Relaxed structures from a DFT study of the coincidence interface of C54 TiSi2(001) with N-terminated wurtzite AlN(000-1)

They can include metastable forms and reference structures, such as a clean host or a free molecule. Learned potentials proposed many of the starting structures, and made any amorphous part.

A periodic cell (Al36N36Si54Ti27), relaxed in r2SCAN with the first 30 atoms held:
153
Lattice="9.5153 0 0 4.7153 8.2648 0 0.8578 1.5843 25.1035" pbc="T T T"
Si 2.446 2.543 0.908
Si 4.917 3.935 1.194
Si 9.428 3.911 1.199
Si 7.139 7.921 1.189
Ti 4.92 1.101 1.271
Ti 9.587 1.114 1.326
Si 7.243 2.373 1.303
Ti 7.206 5.279 1.333
Ti 11.971 5.313 1.318
Si 4.739 6.704 1.334
Si 9.746 6.727 1.306
Si 12.027 7.992 1.442
N 3.264 2.288 23.18
N 4.846 5.055 23.175
N 11.171 5.067 23.159
N 8.016 5.071 23.254
N 6.41 7.801 23.309
N 9.573 7.799 23.272
N 6.425 2.31 23.391
N 9.617 2.317 23.384
N 12.746 7.788 23.403
Al 4.761 3.267 23.826
Al 11.278 3.281 23.809
Al 6.401 5.943 23.828
Al 12.765 5.861 23.813
Al 9.617 5.959 23.786
Al 7.999 8.756 23.837
Al 8.016 3.275 23.919
Al 11.121 8.715 23.935
Al 14.354 8.726 23.972
Si 3.588 1.799 3.327
Ti 10.786 3.186 3.29
Si 6.047 0.443 3.442
Si 1.34 0.455 3.404
Si 8.393 1.79 3.443
Ti 6.021 3.194 3.394
Si 3.678 4.583 3.396
Si 8.44 4.584 3.41
Si 5.959 5.931 3.424
Si 10.739 5.927 3.435
Ti 8.372 7.318 3.383
Ti 13.148 7.316 3.535
Si 3.631 0.473 5.516
Si 1.172 1.82 5.509
Si 5.925 1.808 5.538
Ti 3.583 3.179 5.519
Si 10.751 4.55 5.518
Si 8.287 5.947 5.54
Si 8.378 0.467 5.591
Ti 8.332 3.204 5.554
Si 5.984 4.585 5.551
Si 3.538 5.891 5.58
Ti 5.932 7.333 5.551
Ti 10.703 7.316 5.56
Ti 2.384 1.139 7.66
Ti 7.138 1.149 7.667
Si 9.548 2.511 7.672
Si 4.792 2.551 7.667
Si 2.337 3.855 7.664
Si 7.097 3.886 7.676
Ti 4.751 5.26 7.692
Ti 9.504 5.256 7.651
Si 11.904 6.644 7.676
Si 7.148 6.665 7.68
Si 4.703 8.005 7.69
Si 9.448 8.013 7.652
Ti 9.469 1.125 9.832
Ti 4.639 1.159 9.778
Si 7.07 2.525 9.805
Si 2.372 2.554 9.82
Si 4.628 3.847 9.83
Si 9.444 3.892 9.796
Ti 7.048 5.285 9.823
Ti 11.87 5.255 9.809
Si 4.704 6.674 9.825
Si 9.432 6.658 9.767
Si 7.016 8.015 9.822
Si 11.81 8.017 9.763
Si 10.566 8.755 11.747
Si 10.612 5.929 11.802
Si 8.127 1.779 11.907
Si 8.328 4.619 11.904
Ti 10.528 3.077 11.968
Ti 5.947 3.327 11.986
Si 5.815 6.062 11.975
Ti 8.231 7.312 11.985
Ti 12.967 7.354 11.985
Si 5.848 8.598 12.028
Si 3.398 1.884 12.126
Si 3.561 4.581 12.134
Ti 8.189 3.203 14.003
Si 7.008 5.549 13.988
Ti 9.563 5.778 13.994
Ti 11.478 8.81 13.964
Si 14.053 9.087 14.003
Si 12.253 5.934 14.119
Si 8.765 8.711 14.106
Si 5.217 2.581 14.192
Si 11.082 3.732 14.235
N 6.472 5.926 15.773
N 4.962 8.711 15.808
N 8.12 8.713 15.845
N 4.927 3.144 15.899
N 12.843 5.94 15.878
N 11.3 3.218 15.956
N 8.123 3.175 16.061
N 9.639 5.975 16.099
N 11.323 8.659 16.066
Al 6.518 7.765 16.337
Al 4.91 5.01 16.377
Al 6.574 2.218 16.505
Al 3.341 2.26 16.468
Al 9.696 2.259 16.482
Al 8.08 5.011 16.463
Al 11.225 5.078 16.521
Al 9.723 7.784 16.51
Al 12.899 7.777 16.467
N 4.9 5.022 18.299
N 6.479 7.783 18.276
N 3.324 2.27 18.356
N 6.5 2.272 18.399
N 9.689 2.255 18.377
N 8.038 5.029 18.381
N 11.254 5.035 18.405
N 9.646 7.815 18.405
N 12.865 7.779 18.371
Al 4.921 3.191 18.906
Al 8.081 3.193 18.921
Al 11.25 3.192 18.922
Al 6.473 5.96 18.892
Al 9.627 5.965 18.884
Al 12.844 5.959 18.914
Al 8.046 8.696 18.912
Al 11.25 8.706 18.931
Al 14.423 8.698 18.946
N 4.897 3.202 20.799
N 8.062 3.197 20.85
N 11.217 3.199 20.807
N 6.452 5.979 20.789
N 9.615 5.971 20.786
N 12.81 5.98 20.802
N 8.014 8.706 20.804
N 11.221 8.718 20.86
N 14.376 8.719 20.861
Al 3.296 2.282 21.321
Al 4.875 5.046 21.32
Al 8.039 5.052 21.347
Al 11.205 5.054 21.292
Al 6.471 2.29 21.419
Al 9.645 2.292 21.43
Al 6.441 7.796 21.407
Al 9.61 7.796 21.36
Al 12.792 7.793 21.44

A periodic cell (Al36N36Si54Ti27), relaxed in r2SCAN with the first 30 atoms held:
153
Lattice="9.5153 0 0 4.7153 8.2648 0 0.8578 1.5843 25.1035" pbc="T T T"
Si 2.446 2.543 0.908
Si 4.917 3.935 1.194
Si 9.428 3.911 1.199
Si 7.139 7.921 1.189
Ti 4.92 1.101 1.271
Ti 9.587 1.114 1.326
Si 7.243 2.373 1.303
Ti 7.206 5.279 1.333
Ti 11.971 5.313 1.318
Si 4.739 6.704 1.334
Si 9.746 6.727 1.306
Si 12.027 7.992 1.442
N 3.264 2.288 23.18
N 4.846 5.055 23.175
N 11.171 5.067 23.159
N 8.016 5.071 23.254
N 6.41 7.801 23.309
N 9.573 7.799 23.272
N 6.425 2.31 23.391
N 9.617 2.317 23.384
N 12.746 7.788 23.403
Al 4.761 3.267 23.826
Al 11.278 3.281 23.809
Al 6.401 5.943 23.828
Al 12.765 5.861 23.813
Al 9.617 5.959 23.786
Al 7.999 8.756 23.837
Al 8.016 3.275 23.919
Al 11.121 8.715 23.935
Al 14.354 8.726 23.972
Si 3.593 1.792 3.342
Ti 10.793 3.18 3.291
Si 1.347 0.451 3.404
Si 8.396 1.782 3.445
Ti 6.026 3.184 3.402
Si 3.682 4.574 3.403
Si 8.446 4.579 3.408
Si 5.962 5.922 3.423
Si 10.746 5.923 3.439
Ti 8.377 7.314 3.391
Si 6.058 0.441 3.453
Ti 13.154 7.309 3.536
Si 3.658 0.467 5.541
Si 1.204 1.806 5.512
Ti 3.621 3.164 5.542
Si 10.774 4.538 5.516
Si 8.309 5.93 5.54
Ti 5.954 7.324 5.548
Si 8.397 0.461 5.596
Si 5.951 1.796 5.57
Ti 8.358 3.194 5.553
Si 6.008 4.578 5.553
Si 3.561 5.883 5.584
Ti 10.716 7.311 5.574
Ti 2.41 1.127 7.689
Ti 7.169 1.119 7.703
Si 4.818 2.52 7.747
Si 9.577 2.489 7.656
Si 2.37 3.837 7.652
Si 7.125 3.87 7.668
Ti 4.772 5.23 7.703
Ti 9.531 5.244 7.656
Si 11.929 6.641 7.667
Si 7.175 6.653 7.671
Si 4.73 7.981 7.682
Si 9.467 8.004 7.709
Ti 11.912 5.239 9.732
Ti 9.525 1.104 9.799
Si 7.088 2.528 9.787
Si 9.48 3.854 9.776
Ti 7.117 5.282 9.811
Si 4.709 6.644 9.844
Si 9.522 6.618 9.813
Si 7.024 7.966 9.8
Si 11.842 7.972 9.845
Ti 4.713 1.099 9.936
Si 2.417 2.591 9.855
Si 4.736 3.898 9.899
Si 8.19 1.78 11.8
Si 10.812 5.751 11.812
Si 8.426 4.65 11.878
Ti 10.479 2.996 11.998
Ti 6.121 3.301 12.045
Si 5.725 5.903 11.952
Ti 8.162 7.253 11.993
Si 10.6 8.35 11.981
Si 5.798 8.51 11.974
Si 3.172 1.557 12.087
Ti 12.959 7.311 12.153
Ti 3.491 4.13 12.255
Ti 8.249 3.213 13.949
Si 7.067 5.518 13.938
Ti 9.627 5.894 13.955
Si 11.555 9.14 14.034
Si 14.009 9.088 13.969
Si 4.873 2.709 14.115
Si 8.682 8.685 14.111
Si 11.175 3.762 14.219
Si 12.371 5.823 14.155
N 6.468 5.922 15.736
N 14.418 8.723 15.774
N 4.907 3.146 15.889
N 12.83 5.965 15.929
N 8.074 8.712 15.855
N 11.286 8.746 15.869
N 8.106 3.194 16.027
N 11.279 3.225 15.961
N 9.648 6.016 16.064
Al 6.47 7.757 16.315
Al 4.91 5.025 16.373
Al 8.083 5.035 16.42
Al 12.85 7.806 16.43
Al 3.311 2.269 16.476
Al 6.548 2.292 16.5
Al 9.677 2.276 16.463
Al 11.208 5.087 16.512
Al 9.691 7.814 16.48
N 4.891 5.033 18.293
N 6.448 7.793 18.257
N 12.814 7.815 18.329
N 3.309 2.281 18.358
N 6.485 2.282 18.38
N 9.67 2.267 18.36
N 8.035 5.049 18.351
N 11.234 5.046 18.397
N 9.648 7.844 18.369
Al 4.903 3.204 18.906
Al 8.073 3.212 18.91
Al 11.231 3.203 18.917
Al 6.464 5.97 18.881
Al 9.619 5.983 18.874
Al 12.825 5.977 18.891
Al 8.026 8.706 18.898
Al 14.394 8.713 18.93
Al 11.23 8.73 18.957
N 4.89 3.209 20.795
N 8.053 3.208 20.837
N 11.207 3.206 20.801
N 6.447 5.986 20.779
N 9.607 5.985 20.775
N 12.803 5.994 20.784
N 8.006 8.709 20.791
N 14.362 8.724 20.846
N 11.21 8.73 20.864
Al 3.287 2.287 21.32
Al 4.867 5.056 21.318
Al 8.033 5.061 21.349
Al 11.199 5.062 21.289
Al 6.464 2.303 21.429
Al 9.636 2.298 21.43
Al 6.431 7.801 21.404
Al 9.599 7.803 21.368
Al 12.785 7.799 21.447

A periodic cell (Al36N36Si54Ti27), relaxed in r2SCAN with the first 30 atoms held:
153
Lattice="9.5153 0 0 4.7153 8.2648 0 0.8578 1.5843 25.1035" pbc="T T T"
Si 2.446 2.543 0.908
Si 4.917 3.935 1.194
Si 9.428 3.911 1.199
Si 7.139 7.921 1.189
Ti 4.92 1.101 1.271
Ti 9.587 1.114 1.326
Si 7.243 2.373 1.303
Ti 7.206 5.279 1.333
Ti 11.971 5.313 1.318
Si 4.739 6.704 1.334
Si 9.746 6.727 1.306
Si 12.027 7.992 1.442
N 3.264 2.288 23.18
N 4.846 5.055 23.175
N 11.171 5.067 23.159
N 8.016 5.071 23.254
N 6.41 7.801 23.309
N 9.573 7.799 23.272
N 6.425 2.31 23.391
N 9.617 2.317 23.384
N 12.746 7.788 23.403
Al 4.761 3.267 23.826
Al 11.278 3.281 23.809
Al 6.401 5.943 23.828
Al 12.765 5.861 23.813
Al 9.617 5.959 23.786
Al 7.999 8.756 23.837
Al 8.016 3.275 23.919
Al 11.121 8.715 23.935
Al 14.354 8.726 23.972
Si 3.606 1.789 3.333
Ti 10.803 3.177 3.284
Si 1.357 0.444 3.398
Si 6.059 0.433 3.443
Si 8.409 1.781 3.446
Ti 6.036 3.181 3.4
Si 3.692 4.575 3.395
Si 8.454 4.573 3.405
Si 5.973 5.918 3.427
Si 10.754 5.915 3.434
Ti 8.385 7.305 3.381
Ti 13.161 7.306 3.537
Si 3.696 0.454 5.507
Si 1.234 1.806 5.499
Ti 3.657 3.159 5.522
Si 10.815 4.531 5.507
Si 8.35 5.923 5.535
Ti 5.996 7.319 5.547
Si 8.437 0.457 5.597
Si 6.004 1.784 5.557
Ti 8.398 3.189 5.552
Si 6.052 4.568 5.554
Si 3.6 5.878 5.586
Ti 10.767 7.3 5.559
Ti 2.454 1.101 7.639
Si 2.412 3.818 7.638
Ti 9.577 5.222 7.643
Ti 7.209 1.106 7.708
Si 4.864 2.489 7.681
Si 9.622 2.48 7.663
Si 7.172 3.846 7.68
Ti 4.819 5.221 7.693
Si 7.217 6.636 7.667
Si 11.973 6.636 7.676
Si 4.77 7.978 7.681
Si 9.508 7.978 7.654
Ti 11.988 5.214 9.736
Ti 4.849 1.074 9.825
Ti 9.609 1.097 9.817
Si 2.499 2.486 9.799
Si 7.18 2.508 9.833
Si 4.808 3.816 9.838
Si 9.564 3.857 9.787
Ti 7.165 5.258 9.806
Si 9.55 6.623 9.751
Si 4.802 6.65 9.821
Si 7.132 7.987 9.791
Si 11.91 7.966 9.877
Si 10.761 5.851 11.748
Si 8.336 1.808 11.828
Si 3.637 1.731 11.888
Ti 10.704 3.072 11.946
Si 3.718 4.559 11.925
Si 8.428 4.573 11.882
Ti 8.254 7.238 11.945
Si 5.863 5.957 11.956
Si 5.938 8.504 12.009
Ti 6.04 3.221 12.129
Ti 13.031 7.268 12.125
Si 10.578 8.416 12.069
Ti 9.697 5.673 13.914
Ti 2.655 1.045 13.98
Si 6.941 0.967 13.987
Ti 8.312 3.199 13.98
Si 7.096 5.57 13.984
Si 14.062 8.97 14.008
Si 4.359 3.187 14.134
Si 12.501 5.676 14.152
Si 11.376 3.559 14.302
N 6.476 5.942 15.784
N 11.206 8.78 15.768
N 4.847 3.234 15.939
N 12.815 5.981 15.945
N 14.37 8.706 15.854
N 7.965 8.771 15.896
N 8.085 3.201 16.028
N 9.658 6.026 15.985
N 11.205 3.246 16.094
Al 6.475 2.332 16.445
Al 8.086 5.049 16.429
Al 4.905 5.071 16.438
Al 6.439 7.763 16.414
Al 12.767 7.821 16.427
Al 9.585 7.862 16.364
Al 3.289 2.296 16.539
Al 9.627 2.269 16.525
Al 11.192 5.113 16.542
N 6.451 2.298 18.349
N 4.873 5.068 18.344
N 6.411 7.799 18.324
N 12.762 7.834 18.328
N 9.611 7.856 18.31
N 3.287 2.304 18.413
N 9.63 2.273 18.405
N 8.027 5.065 18.355
N 11.209 5.075 18.421
Al 4.883 3.224 18.915
Al 8.037 3.221 18.914
Al 11.201 3.221 18.929
Al 6.454 5.98 18.914
Al 9.601 6.015 18.879
Al 12.798 6.003 18.91
Al 8.008 8.719 18.898
Al 11.179 8.746 18.934
Al 14.349 8.718 18.952
N 4.881 3.219 20.805
N 8.032 3.216 20.842
N 11.189 3.217 20.814
N 6.442 5.99 20.802
N 9.593 6.001 20.78
N 12.789 6.007 20.799
N 7.997 8.714 20.796
N 11.187 8.74 20.853
N 14.341 8.728 20.863
Al 3.276 2.295 21.314
Al 4.857 5.064 21.32
Al 11.186 5.073 21.29
Al 6.448 2.31 21.43
Al 9.621 2.306 21.429
Al 8.025 5.067 21.354
Al 6.421 7.808 21.404
Al 9.585 7.814 21.372
Al 12.764 7.809 21.449

A slab (Al36N36Si54Ti27), relaxed in r2SCAN with the first 30 atoms held:
153
Lattice="9.5153 0 0 4.7153 8.2648 0 0 0 36.5597" pbc="T T F"
N 3.676 2.253 13.902
N 5.257 5.02 13.897
N 11.582 5.033 13.882
N 8.428 5.037 13.976
N 6.824 7.767 14.031
N 9.986 7.765 13.994
N 6.841 2.275 14.113
N 10.032 2.282 14.107
N 13.161 7.754 14.125
Al 2.185 3.245 14.532
Al 5.184 3.232 14.549
Al 3.673 5.826 14.536
Al 10.04 5.924 14.509
Al 3.707 0.455 14.56
Al 8.44 3.239 14.642
Al 6.824 5.908 14.551
Al 0.548 0.425 14.695
Al 6.831 0.415 14.659
Si 3.765 4.089 16.737
Si 3.748 1.201 17.018
Si 6.241 5.48 17.023
Si 10.752 5.456 17.028
Si 6.357 0.008 17.135
Ti 6.246 2.646 17.1
Si 8.569 3.918 17.132
Ti 13.298 6.858 17.147
Ti 10.914 2.659 17.156
Ti 8.534 6.824 17.162
Si 6.066 8.249 17.164
Si 8.64 1.272 17.271
N 0.523 0.433 6.977
N 3.696 0.432 7.012
N 6.868 0.432 6.985
N 2.095 3.187 7.027
N 5.269 3.186 7.025
N 8.44 3.187 6.99
N 3.668 5.943 7.026
N 6.84 5.942 7.016
N 10.011 5.942 7.033
Al 3.683 2.266 7.263
Al 6.857 2.264 7.258
Al 10.024 2.264 7.257
Al 5.255 5.021 7.264
Al 8.425 5.018 7.26
Al 11.599 5.021 7.267
Al 6.823 7.779 7.254
Al 10.001 7.78 7.259
Al 13.17 7.78 7.256
N 3.682 2.262 9.268
N 6.865 2.257 9.256
N 10.013 2.256 9.254
N 5.255 5.02 9.268
N 8.421 5.006 9.262
N 11.598 5.02 9.274
N 6.811 7.784 9.25
N 10.007 7.788 9.26
N 13.17 7.792 9.252
Al 3.69 0.425 9.624
Al 2.085 3.177 9.61
Al 5.276 3.179 9.611
Al 6.84 5.948 9.619
Al 10.004 5.946 9.603
Al 3.669 5.956 9.61
Al 0.517 0.434 9.667
Al 6.875 0.435 9.66
Al 8.439 3.176 9.655
N 0.517 0.436 11.649
N 3.69 0.418 11.584
N 6.878 0.436 11.648
N 2.082 3.177 11.578
N 5.283 3.176 11.579
N 8.44 3.177 11.641
N 3.67 5.962 11.577
N 6.847 5.953 11.58
N 10 5.951 11.566
Al 3.682 2.259 11.987
Al 5.26 5.024 11.983
Al 8.427 5.031 12.024
Al 11.592 5.028 11.959
Al 9.991 7.773 12.037
Al 6.85 2.27 12.081
Al 10.034 2.27 12.092
Al 6.828 7.773 12.072
Al 13.172 7.768 12.101
Ti 12.133 4.734 19.132
Ti 5.01 0.602 19.217
Si 2.697 1.997 19.22
Si 4.943 3.353 19.166
Ti 7.374 4.737 19.237
Si 5.031 6.12 19.218
Si 9.788 6.123 19.235
Si 7.397 1.993 19.272
Si 9.736 3.338 19.277
Si 7.314 7.482 19.254
Si 12.086 7.478 19.265
Ti 9.78 0.599 19.373
Si 5.045 2.016 21.346
Si 2.583 3.355 21.344
Si 12.166 6.092 21.348
Ti 2.628 0.611 21.377
Ti 7.405 0.593 21.394
Si 9.791 2.016 21.429
Si 7.341 3.346 21.391
Ti 5.003 4.723 21.361
Ti 9.747 4.746 21.388
Si 7.4 6.131 21.386
Si 4.957 7.435 21.418
Si 9.71 7.484 21.365
Si 1.421 1.273 23.522
Si 6.163 1.283 23.487
Ti 3.821 2.675 23.487
Ti 8.568 2.687 23.527
Si 6.221 4.093 23.533
Si 10.988 4.055 23.506
Si 3.772 5.409 23.499
Si 8.515 5.416 23.517
Ti 6.176 6.789 23.526
Ti 10.937 6.785 23.478
Si 8.574 8.171 23.481
Si 13.342 8.174 23.511
Si 3.822 1.242 25.571
Si 8.594 1.265 25.613
Ti 6.188 2.664 25.635
Si 3.837 4.089 25.634
Si 10.896 5.411 25.642
Si 10.976 8.181 25.584
Ti 10.96 2.669 25.666
Si 8.549 4.088 25.677
Si 6.125 5.408 25.734
Ti 8.558 6.808 25.66
Ti 13.319 6.789 25.665
Si 6.201 8.18 25.65
Ti 5.047 0.625 27.7
Si 2.791 1.873 27.727
Si 7.462 1.933 27.691
Ti 9.832 0.643 27.798
Si 4.937 3.409 27.79
Si 9.671 3.373 27.791
Ti 12.072 4.627 27.811
Si 9.786 6.194 27.811
Si 7.297 7.508 27.827
Si 12.157 7.543 27.769
Ti 7.379 4.719 27.976
Si 4.883 6.131 27.978
Si 1.556 2.536 29.584
Si 6.178 2.631 29.677
Si 8.314 6.62 29.808
Ti 8.634 2.189 29.924
Ti 10.044 4.784 29.921
Ti 10.783 7.652 29.869
Si 13.445 7.866 29.914
Si 12.477 5.772 30.055
Si 7.546 4.446 30.653

A slab (Al36N36Si54Ti27, net moment 6.2 μB), relaxed in r2SCAN with the first 30 atoms held:
153
Lattice="9.5153 0 0 4.7153 8.2648 0 0 0 36.5597" pbc="T T F"
N 3.676 2.253 13.902
N 5.257 5.02 13.897
N 11.582 5.033 13.882
N 8.428 5.037 13.976
N 6.824 7.767 14.031
N 9.986 7.765 13.994
N 6.841 2.275 14.113
N 10.032 2.282 14.107
N 13.161 7.754 14.125
Al 2.185 3.245 14.532
Al 5.184 3.232 14.549
Al 3.673 5.826 14.536
Al 10.04 5.924 14.509
Al 3.707 0.455 14.56
Al 8.44 3.239 14.642
Al 6.824 5.908 14.551
Al 0.548 0.425 14.695
Al 6.831 0.415 14.659
Si 3.765 4.089 16.737
Si 3.748 1.201 17.018
Si 6.241 5.48 17.023
Si 10.752 5.456 17.028
Si 6.357 0.008 17.135
Ti 6.246 2.646 17.1
Si 8.569 3.918 17.132
Ti 13.298 6.858 17.147
Ti 10.914 2.659 17.156
Ti 8.534 6.824 17.162
Si 6.066 8.249 17.164
Si 8.64 1.272 17.271
N 8.441 3.187 6.846
N 0.526 0.437 6.902
N 3.696 0.433 6.875
N 6.869 0.432 6.901
N 2.096 3.186 6.91
N 5.265 3.187 6.922
N 3.669 5.942 6.892
N 6.841 5.942 6.905
N 10.013 5.939 6.924
Al 3.642 2.225 7.212
Al 6.913 2.297 7.227
Al 10.008 2.322 7.206
Al 8.395 4.972 7.21
Al 11.655 5.005 7.215
Al 5.234 5.071 7.217
Al 13.173 7.72 7.229
Al 6.878 7.773 7.208
Al 9.947 7.81 7.228
N 6.842 2.248 9.175
N 10.021 2.239 9.179
N 3.698 2.281 9.188
N 5.267 4.997 9.188
N 8.436 5.028 9.182
N 11.573 5.025 9.191
N 6.791 7.783 9.176
N 10.029 7.77 9.176
N 13.169 7.815 9.175
Al 3.69 0.429 9.577
Al 2.085 3.178 9.599
Al 8.442 3.177 9.611
Al 6.841 5.947 9.617
Al 3.666 5.951 9.564
Al 0.517 0.438 9.694
Al 6.874 0.435 9.691
Al 5.275 3.177 9.663
Al 10.006 5.944 9.657
N 3.693 0.417 11.542
N 3.671 5.964 11.534
N 0.515 0.435 11.64
N 6.877 0.437 11.636
N 2.082 3.177 11.552
N 5.286 3.175 11.581
N 8.438 3.177 11.599
N 6.847 5.952 11.558
N 10.001 5.953 11.569
Al 3.679 2.255 11.999
Al 5.259 5.029 11.997
Al 8.423 5.027 12.04
Al 11.6 5.026 11.975
Al 6.856 2.273 12.111
Al 10.032 2.275 12.103
Al 6.833 7.773 12.08
Al 9.986 7.777 12.06
Al 13.174 7.762 12.122
Ti 12.135 4.735 19.127
Ti 5.009 0.602 19.216
Si 2.697 1.998 19.218
Si 4.945 3.351 19.167
Ti 7.375 4.737 19.237
Si 5.033 6.124 19.222
Si 9.791 6.126 19.232
Si 7.397 1.992 19.274
Si 9.739 3.337 19.274
Si 7.313 7.479 19.254
Si 12.086 7.477 19.266
Ti 9.781 0.597 19.374
Si 5.05 2.014 21.344
Si 2.589 3.358 21.334
Si 12.173 6.093 21.348
Ti 2.629 0.614 21.373
Ti 7.409 0.593 21.398
Si 9.79 2.019 21.429
Si 7.348 3.344 21.396
Ti 5.008 4.72 21.365
Ti 9.749 4.748 21.381
Si 7.402 6.131 21.385
Si 4.957 7.436 21.426
Si 9.713 7.484 21.361
Si 1.422 1.281 23.517
Si 6.167 1.29 23.493
Ti 3.825 2.682 23.476
Ti 8.567 2.679 23.54
Si 10.986 4.041 23.486
Si 6.23 4.088 23.543
Si 3.78 5.413 23.499
Si 8.525 5.408 23.509
Ti 6.186 6.793 23.531
Ti 10.943 6.791 23.474
Si 8.577 8.181 23.47
Si 13.348 8.193 23.526
Si 3.82 1.251 25.557
Si 3.871 4.087 25.629
Si 10.94 5.385 25.585
Ti 8.551 6.813 25.626
Si 10.977 8.182 25.573
Si 8.567 1.278 25.67
Ti 6.194 2.662 25.666
Ti 10.966 2.673 25.663
Si 8.546 4.098 25.684
Si 6.138 5.413 25.74
Ti 13.339 6.799 25.664
Si 6.193 8.205 25.651
Ti 5.033 0.591 27.68
Si 2.812 1.893 27.721
Si 9.822 6.101 27.681
Ti 9.84 0.696 27.817
Si 7.381 1.94 27.812
Si 4.973 3.425 27.832
Si 9.678 3.393 27.792
Ti 12.123 4.654 27.784
Si 12.122 7.42 27.757
Si 7.295 7.535 27.795
Ti 7.404 4.754 27.986
Si 4.933 6.197 27.985
Si 1.626 2.656 29.575
Si 8.574 6.845 29.686
Ti 6.541 0.247 29.82
Si 6.251 2.962 29.811
Ti 10.172 4.921 29.875
Si 12.444 6.126 29.902
Ti 8.697 2.345 29.971
Si 13.768 8.013 30.055
Si 7.71 4.699 30.664

A slab (Al36N36Si54Ti27), relaxed in r2SCAN with the first 30 atoms held:
153
Lattice="9.5153 0 0 4.7153 8.2648 0 0 0 36.3279" pbc="T T F"
N 3.676 2.253 15.713
N 5.257 5.02 15.708
N 11.582 5.033 15.692
N 8.428 5.037 15.787
N 6.824 7.767 15.842
N 9.986 7.765 15.805
N 6.841 2.275 15.924
N 10.032 2.282 15.917
N 13.161 7.754 15.936
Al 2.185 3.245 16.343
Al 3.673 5.826 16.347
Al 10.04 5.924 16.32
Al 3.707 0.455 16.371
Al 5.184 3.232 16.36
Al 6.824 5.908 16.362
Al 0.548 0.425 16.506
Al 6.831 0.415 16.469
Al 8.44 3.239 16.453
Si 3.765 4.089 18.547
Si 3.748 1.201 18.829
Si 6.241 5.48 18.834
Si 10.752 5.456 18.839
Si 6.357 0.008 18.946
Ti 6.246 2.646 18.911
Si 8.569 3.918 18.943
Ti 10.914 2.659 18.966
Ti 8.534 6.824 18.973
Ti 13.298 6.858 18.958
Si 6.066 8.249 18.974
Si 8.64 1.272 19.082
Si 4.354 0.379 6.613
Si 9.548 0.81 6.625
Si 5.738 2.718 6.612
Ti 8.456 3.177 6.648
Si 11.234 3.718 6.626
Si 7.297 5.498 6.601
Si 12.527 5.958 6.627
Ti 6.953 0.374 6.668
Ti 9.888 6.026 6.701
N 0.54 0.438 8.39
N 3.722 0.471 8.387
N 2.077 3.233 8.415
N 5.278 3.152 8.392
N 3.632 5.92 8.407
N 6.815 5.92 8.372
N 6.934 0.388 8.584
N 8.457 3.171 8.568
N 9.952 5.986 8.616
Al 3.663 2.299 8.928
Al 5.229 4.997 8.9
Al 6.842 7.779 8.875
Al 6.872 2.238 9.008
Al 10.055 2.254 8.997
Al 8.389 5.007 9.019
Al 11.564 5.044 9.021
Al 13.237 7.738 9.011
Al 10.009 7.822 9.035
N 3.672 2.275 10.842
N 5.246 5.014 10.824
N 6.828 7.777 10.807
N 10.037 2.249 10.893
N 6.856 2.258 10.904
N 8.403 5.011 10.911
N 11.595 5.023 10.909
N 9.998 7.803 10.921
N 13.203 7.765 10.9
Al 3.681 0.435 11.429
Al 2.089 3.181 11.444
Al 5.271 3.179 11.422
Al 3.676 5.94 11.442
Al 6.825 5.95 11.419
Al 9.99 5.953 11.429
Al 0.542 0.424 11.471
Al 6.887 0.431 11.47
Al 8.439 3.172 11.463
N 3.681 0.424 13.323
N 2.084 3.177 13.329
N 5.278 3.178 13.317
N 3.674 5.955 13.328
N 6.835 5.957 13.314
N 9.998 5.951 13.318
N 0.525 0.432 13.385
N 6.885 0.433 13.388
N 8.442 3.173 13.38
Al 11.591 5.028 13.831
Al 3.681 2.261 13.855
Al 5.259 5.022 13.853
Al 8.423 5.028 13.886
Al 6.826 7.774 13.938
Al 9.993 7.776 13.898
Al 6.854 2.268 13.96
Al 10.032 2.267 13.969
Al 13.177 7.768 13.977
Ti 12.139 4.728 20.933
Ti 5.006 0.594 21.026
Si 2.694 1.993 21.043
Si 4.942 3.336 20.974
Ti 7.372 4.735 21.041
Si 5.031 6.129 21.027
Si 9.789 6.127 21.05
Si 7.398 1.988 21.079
Si 9.742 3.333 21.092
Si 7.309 7.476 21.073
Si 12.087 7.468 21.073
Ti 9.781 0.595 21.178
Ti 2.631 0.607 23.206
Ti 7.402 0.589 23.195
Si 5.048 2.008 23.155
Si 9.791 2.009 23.238
Si 7.35 3.341 23.189
Si 2.588 3.355 23.153
Ti 5.003 4.717 23.153
Ti 9.747 4.742 23.206
Si 7.4 6.122 23.195
Si 12.16 6.088 23.156
Si 4.953 7.432 23.223
Si 9.706 7.479 23.188
Si 1.415 1.293 25.34
Si 6.155 1.254 25.288
Ti 3.826 2.66 25.298
Ti 8.557 2.674 25.331
Si 10.982 4.026 25.317
Si 6.219 4.075 25.293
Si 3.773 5.386 25.28
Si 8.528 5.429 25.332
Ti 6.17 6.798 25.332
Ti 10.948 6.786 25.301
Si 8.583 8.166 25.321
Si 13.345 8.204 25.306
Si 3.83 1.248 27.432
Ti 6.196 2.66 27.401
Si 3.878 4.038 27.445
Si 10.944 5.38 27.429
Ti 13.31 6.79 27.403
Si 10.996 8.173 27.446
Si 8.512 1.28 27.467
Ti 10.952 2.663 27.525
Si 8.558 4.082 27.451
Si 6.11 5.413 27.464
Ti 8.55 6.8 27.521
Si 6.159 8.212 27.456
Ti 5.058 0.497 29.566
Ti 9.737 0.694 29.583
Si 2.844 1.861 29.573
Si 7.31 2.092 29.628
Si 5.07 3.239 29.618
Si 9.553 3.457 29.588
Ti 2.654 4.629 29.565
Ti 7.331 4.826 29.582
Si 9.951 5.996 29.567
Si 4.908 6.223 29.63
Si 12.188 7.365 29.625
Si 7.156 7.583 29.594
